Li2CuCl3 (I4/mmm)

Li2CuCl3 was derived from Na2AgCl3 (I4/mmm; itself a constructed crystal) by replacing Ag by Cu, then replacing Na by Li.

Method
HSE06: hybrid DFT (VASP), gave the structure
r2SCAN: meta-GGA DFT (VASP), relaxed for itself
RPA@r2SCAN: random-phase approximation (VASP), at the HSE06 geometry

Computing times, on virtual CPUs of a shared Intel Xeon server
Method | k-points | One run
HSE06 (VASP) | 4×4×4 | not given
r2SCAN (VASP) | 6×6×6 | not given
SCAN (GPAW) | 6×6×6 | 4.1 min on 4 CPUs
TASK (GPAW) | 6×6×6 | 3.1 min on 2 CPUs
HSEsol (VASP) | 4×4×4 | not given
RPA@r2SCAN (VASP) | n/a | not given
One run is the wall time to compute the 6-atom cell from scratch, at fixed geometry with those k-points, plus any analysis of its bands, orbitals and charges, which differs between methods. Semilocal runs correct the energies, forces and stresses of HSE06 (VASP) and HSEsol (VASP) for a coarse k-mesh, and a single run's time leaves them out. The RPA's time for a cell covers about twenty starts of its program, on the primitive cell and several k-meshes, which count as one run.

A machine-learned potential finds that this structure, once disturbed, distorts and gains at least 32 meV per atom. The RPA's numerical error is about 5 meV per atom in a crystal with a clear gap and 15 in one without, or at times three times that, so it doesn't resolve smaller differences. The HSE06 k-mesh is coarse, which can put its gap about 0.05 eV off.

Properties
Band gap (eV): HSE06 gives 3.11, r2SCAN gives 1.71
Formation energy (eV/atom): HSE06 gives −1.444, r2SCAN gives −1.521, RPA@r2SCAN gives −1.564
Volume per atom (Å³): HSE06 gives 16.92, r2SCAN gives 16.47
Harmonic-mean electron mass (m_e): HSE06 gives 0.391, r2SCAN gives 0.414

In HSE06 the gap is indirect; the valence edge is mainly Cu d; the conduction edge is mainly Cu s and Cl s. Local-orbital LDA in the program GPAW disagrees on the band gap, giving 0.73 eV.

Stability
At 0 K, PBEsol in the program VASP finds it unstable, with imaginary vibration at the zone centre (down to 31i cm⁻¹).

Structure
The crystal is tetragonal (I4/mmm). Its primitive cell in JSON:
{"lattice_angstrom": [[-3.6261, 0.0, 0.0], [0.0, -3.6261, 0.0], [-1.813, -1.813, 7.721]], "species": ["Li", "Li", "Cl", "Cl", "Cl", "Cu"], "fractional": [[0.6659, 0.6659, 0.6681], [0.3341, 0.3341, 0.3319], [0.5, 0.5, 0.0], [0.8329, 0.8329, 0.3342], [0.1671, 0.1671, 0.6658], [0.0, 0.0, 0.0]]}